Relaxed structures: amorphous Si25As5Se70

A learned potential made each cell by melting and quenching, and DFT then relaxed it at 0 K.

A cell of the glass, with its volume free (As4Se69Si25), relaxed in r2SCAN+rVV10:
98
Lattice="14.6728 0 0 0 14.6728 0 0 0 14.6728" pbc="T T T"
As 3.584 2.945 0.146
Si 6.392 1.631 0.351
Se 5.722 10.869 0.757
Se 9.571 11.613 0.8
Si 11.43 12.941 0.791
Se 7.299 14.223 0.77
Si 9.159 0.89 0.853
Se 1.976 5.698 0.906
Se 1.969 1.325 1.014
Se 2.07 11.598 1.009
Si 1.979 9.292 1.075
Se 5.179 2.582 2.006
Se 9.165 6.425 1.986
Se 14.623 8.772 1.98
Se 13.009 5.511 2.089
Si 4.065 11.613 2.136
Si 0.384 6.56 2.337
Se 3.621 8.287 2.339
Se 12.176 13.272 2.918
Se 9.639 1.416 3.03
Se 4.583 13.672 2.952
Se 10.999 9.54 3.246
Si 9.343 8.026 3.655
Se 8.593 12.41 3.742
Se 3.885 10.126 3.832
Se 0.9 13.469 3.799
Si 10.197 14.031 3.814
Se 7.272 8.924 4.071
As 0.216 3.798 4.271
Se 12.663 4.696 4.275
Se 1.373 5.956 4.287
Si 2.982 13.997 4.545
Se 3.103 1.57 4.922
Si 11.378 8.977 5.406
Se 14.42 0.014 5.504
Se 10.1 7.085 5.614
Se 13.603 8.507 5.626
Si 9.315 12.166 5.89
Se 10.416 14.18 6.076
Si 1.342 1.423 6.366
Se 3.692 12.758 6.354
As 7.436 9.291 6.527
Se 0.411 3.484 6.663
Se 10.848 10.684 6.832
Se 7.303 11.715 6.885
Se 13.482 6.654 7.036
Se 5.05 9.282 6.986
Se 6.828 6.091 7.829
Se 3.109 6.296 7.886
Se 11.506 2.127 8.052
Se 6.707 14.658 8.148
Se 0.505 12.059 8.24
Si 2.421 13.336 8.165
Si 5.033 7.41 8.286
Se 1.791 8.279 8.286
Se 1.994 0.889 8.485
Se 14.461 7.44 9.05
Se 7.704 1.917 9.099
Si 9.889 1.207 9.395
Se 9.966 13.611 9.365
Se 11.347 5.449 9.825
Se 3.713 12.642 9.929
Si 7.706 13.498 9.856
Si 11.893 3.244 10.012
Si 7.244 6.687 10.008
Se 14.144 3.089 10.283
Se 7.083 11.37 10.315
Se 9.131 7.911 10.425
Se 5.397 7.91 10.508
Si 0.209 12.367 10.473
Se 7.673 4.796 11.202
Se 13.197 13.767 11.172
Si 9.684 5.876 11.324
Se 10.495 2.133 11.417
Se 14.149 10.389 11.354
Se 2.029 13.37 11.429
Se 10.522 11.177 11.848
Se 7.386 14.462 11.886
Se 3.168 5.654 12.083
Se 2.207 3.48 12.183
Si 14.627 4.002 12.324
Si 12.664 11.84 12.282
Se 14.227 6.236 12.643
As 7.237 12.153 12.639
Se 4.935 1.621 13.29
Se 4.961 11.781 13.365
Se 10.426 5.485 13.464
Si 1.656 6.599 13.507
Se 2.163 8.815 13.502
Si 10.128 10.141 13.849
Se 0.447 1.018 13.943
Se 8.276 8.79 13.854
Se 13.667 2.892 14.062
Se 10.973 0.19 14.322
Se 11.722 8.675 14.54
Se 13.237 11.937 14.5
Se 8.338 2.797 14.623
Si 9.861 7.358 14.67

A cell of the glass, with its volume free (As6Se71Si25), relaxed in r2SCAN+rVV10:
102
Lattice="14.7528 0 0 0 14.7528 0 0 0 14.7528" pbc="T T T"
Si 11.595 9.748 0.151
Se 12.608 11.839 0.19
Se 13.147 2.333 0.318
Si 1.801 9.315 0.348
Se 3.61 12.442 0.434
Se 4.396 2.825 0.746
As 1.534 13.698 0.702
Se 7.238 8.503 0.93
Si 14.278 4.184 1.072
Si 2.369 1.956 1.318
Si 13.209 7.587 1.267
Se 0.656 7.955 1.824
Se 2.759 10.762 1.853
Se 7.009 4.944 2.077
Se 12.801 5.541 2.219
Se 3.965 6.509 2.165
Se 11.613 8.915 2.27
Si 6.172 7.048 2.382
Se 6.447 11.42 2.368
Se 1.218 3.645 2.466
Se 2.042 0.173 2.711
As 4.755 4.259 2.662
Se 9.438 2.363 2.858
Se 10.71 12.357 3.018
Se 14.511 12.042 3.152
Se 12.689 0.634 3.534
As 7.819 9.993 3.774
Se 6.244 14.63 3.844
Si 12.663 13.099 3.949
Si 10.536 0.903 4.25
Si 5.831 12.431 4.32
Se 6.359 8.129 4.387
Se 9.676 13.609 4.734
Si 8.728 3.139 4.889
Se 2.58 8.711 4.998
Se 3.679 12.255 5.049
Se 9.023 5.384 5.054
Se 13.822 8.931 5.054
Se 6.473 3.121 5.345
As 14.719 11.194 5.425
Se 2.99 5.014 5.497
Se 3.372 1.332 5.623
Si 5.635 1.019 5.719
Se 7.232 11.332 5.755
Se 10.224 9.703 6.215
As 4.124 10.172 6.215
Se 12.876 12.596 6.15
Se 14.646 1.25 6.303
Se 10.012 1.845 6.28
Si 2.746 7.031 6.52
Se 12.111 6.44 6.649
Si 12.263 8.728 6.649
Se 14.288 3.524 6.848
Si 1.607 4.413 7.234
Se 7.961 5.318 7.219
Se 6.362 0.347 7.797
Si 2.882 1.194 7.851
Se 0.961 6.512 7.879
Se 4.574 7.408 7.881
Se 2.65 10.683 8.077
Se 0.866 0.158 8.152
Si 10.618 10.571 8.269
Se 10.062 12.792 8.376
Se 8.898 7.033 8.508
Si 10.994 6.09 8.617
Se 12.799 9.866 8.562
Se 4.308 14.403 8.736
Se 2.799 3.268 8.849
Se 10.708 3.869 9.066
Si 3.616 8.992 9.239
Se 6.656 3.903 9.967
Se 9.482 9.826 10.117
Se 12.336 6.725 10.349
Se 5.424 9.65 10.469
Si 9.614 12.07 10.502
Se 1.982 8.184 10.615
Si 11.942 4.524 10.856
Se 13.713 3.08 11.098
Se 5.015 5.091 11.184
Se 8.919 1.259 11.337
Se 7.67 12.495 11.594
Se 11.447 12.842 11.606
Si 7.025 2.505 11.724
Se 4.097 11.136 11.748
Se 5.25 1.089 12
Se 7.934 7.035 12.446
Si 2.645 9.481 12.365
Si 8.214 14.377 12.784
Se 11.082 4.448 12.963
Si 13.213 3.684 13.235
As 6.123 5.621 13.234
Se 0.813 10.419 13.37
Se 7.423 3.652 13.644
Si 10.755 12.331 13.719
Se 12.72 8.058 13.846
Se 6.306 0.164 13.902
Se 0.137 5.137 13.858
Se 9.642 10.341 13.887
Se 3.404 8.1 14.004
Se 1.873 0.94 14.085
Se 8.815 7.099 14.604
Se 9.597 14.092 14.592

A cell of the glass, with its volume free (As4Se69Si25), relaxed in r2SCAN+rVV10:
98
Lattice="14.4752 0 0 0 14.4752 0 0 0 14.4752" pbc="T T T"
Se 3.141 1.356 0.139
Si 8.003 10.041 0.125
Si 10.541 2.742 0.17
Se 9.587 4.805 0.315
Se 8.268 7.79 0.502
Si 1.184 0.436 0.828
As 11.441 10.185 0.938
Se 13.07 6.446 1.064
Se 7.304 0.802 1.349
Se 5.375 3.949 1.295
Si 5.07 6.197 1.366
As 3.013 3.381 1.543
Se 11.937 12.501 1.485
Se 1.873 7.862 1.831
Se 8.06 11.434 1.925
Se 1.473 12.978 2.07
Se 10.928 1.786 2.21
Se 6.915 7.164 2.334
Se 0.099 1.76 2.354
Se 3.343 6.364 2.913
Se 5.584 0.325 2.954
Si 8.83 1.31 2.971
Se 6.145 10.967 3.259
Se 10.615 7.527 3.483
Se 13.777 9.913 3.578
Si 12.55 11.872 3.586
Si 0.674 14.423 3.629
Se 7.932 2.988 4.248
Se 9.298 14.029 4.351
Si 11.854 9.128 4.56
Si 6.104 1.677 4.721
Se 10.696 11.076 4.667
Se 1.175 4.165 4.801
Se 12.196 4.637 4.821
Se 6.653 9.467 4.933
Se 13.413 13.577 4.867
Se 2.503 0.38 4.976
Se 4.621 3.359 5.189
Si 11.012 6.481 5.477
Si 2.524 2.556 5.689
Si 8.616 0.291 6.401
Se 4.105 6.11 6.412
Se 9.034 5.926 6.488
Se 6.331 0.361 6.583
Se 12.223 8.09 6.56
Se 7.477 11.045 6.554
Se 2.991 8.187 6.731
Se 12.695 3.46 6.818
Si 0.424 4.179 6.971
Se 9.516 2.182 7.333
Se 9.362 9.91 7.43
As 0.403 10.413 7.506
Se 1.892 2.681 7.888
Se 12.639 11.232 7.936
Se 9.453 13.226 7.876
Se 1.371 12.561 8.102
Se 0.098 6.044 8.227
Se 6.301 8.225 8.219
Si 5.108 6.288 8.478
Si 1.913 7.417 8.592
Se 6.375 4.408 8.747
Se 9.756 6.381 8.667
Se 13.203 0.557 8.796
Si 9.668 0.685 9.06
Si 13.81 12.839 9.051
Si 8.122 7.803 9.488
Se 0.922 9.22 9.59
Se 9.184 9.791 9.795
Se 6.248 11.912 9.847
Se 3.426 6.457 10.036
Se 7.785 0.626 10.37
Se 11.493 0.704 10.432
Se 4.163 11.043 10.451
Se 9.565 3.845 10.716
Si 7.455 4.772 10.761
Se 2.261 14.423 11.011
Se 13.584 12.093 11.189
Se 7.49 6.918 11.507
Si 8.363 2.275 11.835
Si 3.596 12.757 11.852
As 7.146 12.275 12.06
Se 11.786 6.863 12.326
Si 0.757 13.25 12.264
Se 6.521 3.477 12.416
Se 1.026 7.562 12.633
Se 5.403 13.748 12.839
Se 6.369 10.187 13.032
Se 2.139 11.764 13.319
Se 9.426 1.1 13.495
Se 9.965 10.558 13.527
Se 12.513 3.275 13.644
Se 14.086 0.127 13.673
Si 13.443 7.705 13.682
Se 4.48 7.153 13.863
Si 11.691 5.373 14.059
Se 13.455 9.932 14.101
Se 1.814 4.514 14.241
Si 2.267 6.729 14.355

A cell of the glass, with its volume free (As6Se71Si25), relaxed in r2SCAN+rVV10:
102
Lattice="14.8154 0 0 0 14.8154 0 0 0 14.8154" pbc="T T T"
Se 10.98 4.66 0.05
Se 9.294 14.268 0.169
Si 12.045 9.263 0.347
As 0.05 1.5 0.381
Se 3.083 5.214 0.484
Se 14.128 10.182 0.472
Se 3.872 13.301 0.546
Si 10.083 2.695 0.825
Se 10.495 10.785 1.004
Se 2.298 1.671 1.132
Se 14.253 14.298 1.535
Se 13.771 3.344 1.638
Se 7.381 12.392 1.811
Se 11.833 7.632 1.911
Se 5.915 1.062 2.091
Si 5.482 13.627 2.135
Si 10.248 9.134 2.546
As 8.742 14.364 2.514
Se 8.205 8.143 2.797
Se 9.923 2.456 3.089
Se 1.282 11.783 3.27
Se 0.294 4.072 3.38
As 11.827 0.913 3.502
Se 0.795 14.034 3.451
Se 10.77 13.534 3.561
As 13.922 10.789 3.924
Si 5.301 0.795 4.283
Se 4.625 13.438 4.261
Se 4.779 7.836 4.442
Se 10.556 10.042 4.613
Se 3.798 2.417 4.76
Se 0.222 8.817 4.848
Si 8.529 9.075 4.853
Se 0.167 2.446 5.061
Se 7.086 10.766 5.307
Se 6.816 4.707 5.433
Se 13.339 12.125 5.803
Se 6.889 1.146 5.883
Se 11.637 1.106 5.916
Se 11.999 4.86 5.873
Si 5.219 6.197 6.028
Si 5.493 9.348 5.976
Si 5.508 2.961 6.176
Si 13.051 2.864 6.268
Se 8.632 7.662 6.649
As 0.741 11.912 6.699
Se 3.425 5.24 6.827
Se 3.934 10.806 6.783
Si 14.309 8.608 7
Se 12.043 8.278 7.281
Si 12.786 6.152 7.605
Se 0.225 6.524 7.639
Se 6.373 7.756 7.554
Se 3.006 14.434 7.706
Se 0.718 13.941 7.996
Se 4.675 3.155 8.295
Se 13.902 2.783 8.4
Se 0.27 10.224 8.399
Se 10.16 2.227 8.799
Se 3.715 8.206 8.963
Si 4.405 10.398 8.981
Se 6.644 10.786 9.258
Se 6.012 14.153 9.441
Si 12.008 3.374 9.56
Se 11.824 5.639 9.622
Se 12.618 14.157 9.594
Se 6.001 1.688 9.793
Si 3.768 13.775 9.756
Se 11.388 10.718 10.093
Se 3.092 11.633 10.326
Si 11.064 0.838 10.364
Se 5.894 5.581 10.625
Se 8.69 8.092 10.643
Si 4.416 7.273 10.968
Si 11.458 12.814 11.012
Si 7.126 9.652 11.208
As 3.362 2.275 11.29
Se 9.607 14.168 11.31
Se 9.102 4.526 11.549
Se 2.429 6.315 11.524
Se 12.121 2.44 11.649
Se 14.738 9.602 11.63
Se 2.8 14.745 11.56
Si 7.739 6.325 11.738
Si 12.568 10.251 12.005
Se 5.292 8.855 12.356
Se 1.316 3.053 12.601
Se 6.185 12.527 12.628
Se 8.049 11.088 12.729
Se 12.427 12.304 13.023
Se 11.531 8.498 13.084
Se 4.772 2.589 13.217
Si 8.949 4.689 13.824
Si 2.057 6.549 13.786
Si 0.239 8.769 13.75
Se 14.578 6.528 13.895
Se 7.648 6.569 14.007
Se 4.672 11.493 14.134
Si 2.829 3.161 14.263
Se 2.45 8.726 14.353
Se 11.19 0.864 14.811
Se 7.98 2.873 14.775

A cell of the glass, with its volume free (As4Se69Si25), relaxed in r2SCAN+rVV10:
98
Lattice="14.4539 0 0 0 14.4539 0 0 0 14.4539" pbc="T T T"
Se 6.658 0.29 0.034
Si 11.379 0.09 0.051
Si 12.216 7.81 0.22
Se 12.713 1.904 0.334
Se 4.943 9.572 0.27
As 5.033 6.245 0.366
Se 2.593 6.593 0.391
Si 14.187 0.16 0.478
Si 2.612 1.862 0.469
Se 9.163 3.004 0.647
Se 10.991 9.693 0.579
Se 5.166 3.896 0.874
Se 1.221 10.061 1.16
Se 3.804 0.52 1.894
Se 13.477 6.896 1.89
Se 10.299 14.025 1.997
Se 1.362 2.983 2.063
Se 9.482 8.969 2.3
Si 9.603 1.695 2.448
Se 0.261 13.919 2.607
Se 5.413 6.862 2.71
Si 0.168 8.723 2.672
Se 7.629 12.159 3.008
Si 1.908 0.995 3.076
Se 11.14 2.997 3.544
Se 7.732 1.633 3.716
Se 6.064 4.829 3.673
Se 13.227 10.199 3.727
Se 9.44 10.802 3.714
Se 4.518 10.051 3.998
Se 8.279 5.337 4.333
Se 1.552 7.915 4.303
Si 6.013 11.673 4.559
Se 5.076 13.753 4.702
As 7.895 7.619 4.992
Se 12.359 8.513 5.145
Se 13.833 4.98 5.192
Se 2.185 1.2 5.351
Se 1.587 11.893 5.429
Se 8.92 0.588 5.513
Si 10.807 1.929 5.519
Si 14.226 7.223 5.557
Se 12.736 0.703 5.665
Si 3.082 13.58 5.832
Si 5.134 9.411 6.101
Se 5.837 7.254 6.232
Se 6.818 10.894 6.536
Se 2.698 4.643 6.824
Se 9.531 7.506 6.825
Se 10.769 3.608 7.09
Si 0.471 4.98 7.203
Se 12.184 11.755 7.168
Si 2.317 11.31 7.515
Se 3.463 9.319 7.644
Si 12.291 14.016 7.564
Se 0.172 7.156 7.81
Se 8.458 5.891 8.109
Se 3.458 13.224 8.061
Se 10.204 0.002 8.372
Se 7.805 2.478 8.599
Se 14.25 3.352 8.639
Si 10.099 2.259 8.799
Se 3.179 5.677 8.919
Se 0.829 10.576 9.112
Si 13.438 11.897 9.086
Se 13.97 14.116 9.101
Se 6.972 7.343 9.262
Se 8.777 11.371 9.437
As 5.202 4.576 9.498
As 10.629 9.854 9.679
Se 4.555 2.256 10.017
Se 11.842 6.314 10.049
Si 12.835 4.253 10.191
Si 6.729 1.789 10.492
Se 11.265 2.662 10.728
Se 7.061 14.001 10.668
Se 5.754 9.927 10.776
Se 12.216 11.265 10.895
Si 7.922 10.434 11.32
Se 7.254 6.611 11.487
Se 5.043 5.716 11.628
Se 9.55 8.846 11.626
Se 14.034 4.537 12.118
Se 7.633 3.052 12.156
Si 12.592 6.299 12.217
Se 2.454 9.533 12.267
Si 4.508 10.445 12.638
Se 9.997 0.115 12.699
Se 13.504 8.293 12.838
Se 4.224 12.709 12.801
Si 6.432 13.274 12.768
Se 7.868 11.562 13.304
Se 1.405 0.579 13.456
Se 3.844 3.106 13.505
Si 8.393 1.477 13.595
Se 11.02 6.031 13.867
Se 12.911 12.891 14.133
Si 2.771 8.809 14.428

A cell of the glass, with its volume free (As6Se71Si25), relaxed in r2SCAN+rVV10:
102
Lattice="14.7765 0 0 0 14.7765 0 0 0 14.7765" pbc="T T T"
Se 3.655 10.524 0.149
Se 9.397 10.858 0.082
Si 3.787 8.244 0.296
Si 3.271 1.949 0.586
Se 6.861 14.051 0.602
Se 13.245 8.765 0.724
Se 3.006 14.445 0.667
Si 0.678 9.234 1.097
Se 5.819 7.713 1.2
Se 1.94 7.32 1.289
Se 8.689 5.223 1.437
Se 7.12 3.536 1.61
Se 12.174 12.34 1.773
As 5.004 4.703 2.001
Se 14.026 5.35 2.13
Se 9.956 0.906 2.417
Si 13.064 10.337 2.394
Se 4.002 2.556 2.674
Se 1.183 4.104 2.839
Se 0.494 10.45 3.023
Se 4.96 12.22 3.336
Si 5.411 7.763 3.47
Se 8.829 12.188 3.578
Se 6.742 0.565 3.934
Se 3.509 8.925 3.931
As 11.225 12.214 4.018
Si 8.816 14.412 3.968
Se 11.65 9.822 4.104
Se 5.424 5.606 4.217
As 14.26 6.644 4.153
Si 10.576 1.883 4.382
Se 12.738 2.572 4.482
Se 6.956 9.103 4.475
Si 5.059 10.397 4.713
Si 5.435 13.771 4.939
Se 9.477 3.804 4.953
Se 0.837 4.909 5.12
Se 12.038 6.454 5.153
Se 3.511 0.125 5.497
Si 11.638 4.25 5.582
Se 10.004 0.196 5.848
Se 6.386 12.753 6.746
Se 4.621 11.133 6.833
Se 2.298 8.737 7.042
Se 6.558 1.823 7.123
Se 12.637 12.356 7.216
Si 4.33 1.299 7.287
Se 0.276 9.944 7.426
Se 5.215 7.224 7.472
Se 3.219 3.279 7.676
Se 8.887 7.144 7.657
Se 12.139 4.335 7.793
Se 10.483 11.755 7.936
Se 13.862 1.076 7.973
Se 8.15 9.341 8.186
As 6.287 3.903 8.341
Se 14.607 6.294 8.743
As 11.845 2.168 8.845
Si 3.562 8.064 8.809
Se 11.921 8.564 8.82
Se 8.666 3.932 8.853
Si 13.298 13.854 8.866
Si 14.167 8.508 8.971
Si 6.349 8.317 9.128
Se 3.778 0.245 9.254
Si 8.781 6.046 9.683
Si 3.645 2.464 9.815
As 11.593 10.708 9.85
Se 0.208 12.728 9.931
Se 3.11 6.186 10.017
Se 4.705 9.605 10.086
Se 11.532 14.153 10.321
Se 5.614 3.262 10.587
Si 1.001 6.754 10.654
Se 12.936 3.03 10.828
Se 6.986 6.892 10.808
Se 0.478 8.957 10.948
Se 10.617 6.147 11.042
Se 1.848 2.755 11.176
Se 9.818 9.992 11.293
Se 0.243 14.231 11.772
Si 12.803 13.997 12.231
Se 9.347 2.696 12.299
Se 8.961 13.495 12.315
Se 5.167 13.318 12.392
Si 11.607 2.567 12.62
Se 0.434 5.785 12.651
Si 9.955 4.854 12.84
Si 10.189 11.618 12.85
Si 2.124 4.273 12.894
Se 3.943 7.53 12.913
Se 12.461 11.916 13.117
Se 4.192 5.217 13.348
Si 7.117 12.807 13.487
Se 12.23 0.725 13.838
Se 4.896 2.083 13.77
Se 7.233 10.563 13.886
Se 11.873 4.384 14
Se 8.476 6.125 14.026
Se 1.425 10.488 14.113
Si 4.962 14.613 14.257
Se 1.34 3.053 14.731
